Relaxed structures: Pnma LaLuO3(001) on Pnma LaYO3(001)

1 cell of LaLuO3(001) on 1 of LaYO3(001), with [100] along [100]; the film is strained by +2.3% and +2.0% in the plane and −1.7% along its normal. The learned potential PET-MAD placed the film on the substrate, for up to three pairs of terminations. DFT then relaxed up to 6 Å on each side of the interface, with the rest of the substrate held and the rest of the film rigid, and the same atoms of each slab alone.

The interface (28 La, 14 Lu, 84 O and 14 Y atoms), relaxed in r2SCAN+rVV10:
140
Lattice="6.0746 0 0 0 8.4871 0 0 0 53.76" pbc="T T F"
O 2.26 0.183 7.337
O 2.263 4.059 7.34
O 0.551 6.366 7.749
La 2.94 6.367 7.864
La 3.257 2.121 8.044
Y 0.226 4.265 8.199
Y 0.224 8.466 8.2
O 5.654 2.121 8.341
O 4.309 4.893 9.237
O 4.305 7.842 9.23
O 1.014 4.527 10.157
O 1.011 8.207 10.157
O 2.721 2.122 10.283
La 5.748 6.364 10.918
Y 3.072 4.263 11.014
Y 3.071 8.466 11.015
La 0.363 2.122 11.193
O 3.391 6.366 11.799
O 4.896 0.587 12.172
O 4.896 3.657 12.172
O 1.859 0.587 12.854
O 1.859 3.657 12.854
O 0.364 6.365 13.216
La 3.339 2.122 13.887
Y 0 0 13.98
Y 0 4.244 13.98
La 2.735 6.365 14.073
O 5.711 2.122 14.743
O 4.215 4.83 15.106
O 4.215 7.901 15.106
O 1.178 4.83 15.787
O 1.178 7.901 15.787
O 2.674 2.122 16.15
La 5.772 6.365 16.82
Y 3.037 0 16.914
Y 3.037 4.244 16.914
La 0.302 2.122 17.007
O 3.401 6.365 17.677
O 4.896 0.587 18.04
O 4.896 3.657 18.04
O 1.859 0.587 18.721
O 1.859 3.657 18.721
O 0.364 6.365 19.084
Y 0 0 19.847
La 3.339 2.122 19.754
Y 0 4.244 19.847
La 2.735 6.365 19.941
O 5.711 2.122 20.611
O 4.215 4.83 20.974
O 4.215 7.901 20.974
O 1.175 4.828 21.658
O 1.174 7.905 21.66
O 2.677 2.121 22.018
La 5.766 6.365 22.689
Y 3.037 4.243 22.785
Y 3.037 8.486 22.785
La 0.307 2.119 22.871
O 3.392 6.364 23.55
O 4.901 0.579 23.903
O 4.898 3.657 23.904
O 1.862 0.591 24.59
O 1.861 3.649 24.588
O 0.35 6.363 24.968
La 3.34 2.121 25.642
Y 0.002 0.002 25.706
Y 0.002 4.237 25.705
La 2.728 6.363 25.828
O 5.737 2.119 26.461
O 4.198 4.789 26.842
O 4.201 7.933 26.844
O 1.212 4.807 27.503
O 1.214 7.915 27.501
O 2.725 2.119 27.941
La 5.752 6.362 28.515
Lu 3.027 4.248 28.593
Lu 3.027 8.476 28.592
La 0.312 2.119 28.718
O 3.328 6.362 29.265
O 4.864 0.522 29.699
O 4.863 3.715 29.7
O 1.827 0.53 30.335
O 1.826 3.705 30.335
O 0.28 6.362 30.786
La 3.35 2.118 31.325
Lu 6.072 4.24 31.437
Lu 6.072 8.484 31.437
La 2.714 6.362 31.547
O 5.785 2.119 32.083
O 4.254 4.779 32.558
O 4.253 7.946 32.557
O 1.218 4.811 33.152
O 1.216 7.914 33.152
O 2.739 2.119 33.607
La 5.751 6.362 34.16
Lu 3.029 4.239 34.274
Lu 3.029 8.486 34.274
La 0.306 2.118 34.39
O 3.319 6.362 34.941
O 4.841 0.565 35.398
O 4.843 3.673 35.396
O 1.803 0.569 35.99
O 1.805 3.67 35.992
O 0.282 6.362 36.448
La 3.344 2.118 36.999
Lu 6.067 4.241 37.115
Lu 6.066 8.483 37.114
La 2.715 6.361 37.23
O 5.776 2.119 37.781
O 4.256 4.81 38.239
O 4.251 7.917 38.235
O 1.218 4.811 38.831
O 1.216 7.914 38.831
O 2.739 2.119 39.287
La 5.751 6.362 39.84
Lu 3.029 4.239 39.954
Lu 3.029 8.486 39.954
La 0.306 2.118 40.07
O 3.319 6.362 40.621
O 4.841 0.565 41.077
O 4.843 3.673 41.076
O 1.752 0.594 41.645
O 1.754 3.647 41.647
O 0.256 6.363 42.155
La 3.367 2.12 42.648
Lu 6.069 4.251 42.825
Lu 6.069 8.474 42.826
La 2.663 6.357 42.965
O 5.776 2.119 43.5
O 4.04 4.491 43.661
O 4.04 8.228 43.659
O 1.236 4.825 44.564
O 1.235 7.895 44.566
O 2.644 2.118 45.349
Lu 3.226 4.241 45.543
Lu 3.227 8.483 45.54
La 0.182 2.119 45.734
O 3.505 6.361 45.831
La 5.86 6.363 45.839
O 5.184 0.189 46.413
O 5.185 4.045 46.413

The strained slab of Pnma LaLuO3(001) alone (14 La, 14 Lu and 42 O atoms), relaxed in r2SCAN+rVV10:
70
Lattice="6.0746 0 0 0 8.4871 0 0 0 32" pbc="T T F"
O 0.898 4.437 6.726
O 0.898 8.282 6.726
O 2.609 2.116 7.255
La 0.223 2.117 7.377
La 5.895 6.36 7.401
Lu 2.841 0.01 7.591
Lu 2.842 4.223 7.591
O 3.374 6.36 7.829
O 4.811 0.545 8.567
O 4.812 3.688 8.567
O 1.972 0.29 9.427
O 1.972 3.942 9.427
O 0.274 6.36 9.646
La 3.386 2.116 10.175
Lu 6.059 4.237 10.309
Lu 6.059 8.484 10.308
La 2.701 6.36 10.45
O 5.811 2.116 10.934
O 4.284 4.804 11.461
O 4.284 7.917 11.461
O 1.213 4.809 12.037
O 1.212 7.912 12.037
O 2.735 2.117 12.492
La 5.747 6.36 13.045
Lu 3.025 4.237 13.159
Lu 3.025 8.484 13.159
La 0.301 2.116 13.275
O 3.315 6.36 13.826
O 4.837 0.563 14.283
O 4.838 3.671 14.281
O 1.799 0.567 14.875
O 1.801 3.668 14.877
O 0.278 6.36 15.333
La 3.34 2.116 15.884
Lu 6.063 4.239 16
Lu 6.062 8.481 15.999
La 2.71 6.359 16.114
O 5.772 2.117 16.666
O 4.252 4.808 17.124
O 4.247 7.915 17.12
O 1.213 4.809 17.716
O 1.212 7.912 17.716
O 2.735 2.117 18.172
La 5.747 6.36 18.725
Lu 3.025 4.237 18.839
Lu 3.025 8.484 18.839
La 0.301 2.116 18.954
O 3.315 6.36 19.506
O 4.837 0.563 19.962
O 4.838 3.671 19.961
O 1.748 0.592 20.53
O 1.75 3.646 20.532
O 0.252 6.361 21.04
La 3.362 2.118 21.533
Lu 6.065 4.249 21.71
Lu 6.065 8.472 21.711
La 2.659 6.356 21.85
O 5.771 2.117 22.385
O 4.036 4.489 22.546
O 4.035 8.226 22.544
O 1.232 4.823 23.449
O 1.23 7.893 23.451
O 2.64 2.116 24.234
Lu 3.222 4.239 24.428
Lu 3.222 8.481 24.425
La 0.178 2.118 24.619
O 3.501 6.359 24.716
La 5.856 6.361 24.724
O 5.18 0.187 25.298
O 5.181 4.043 25.298
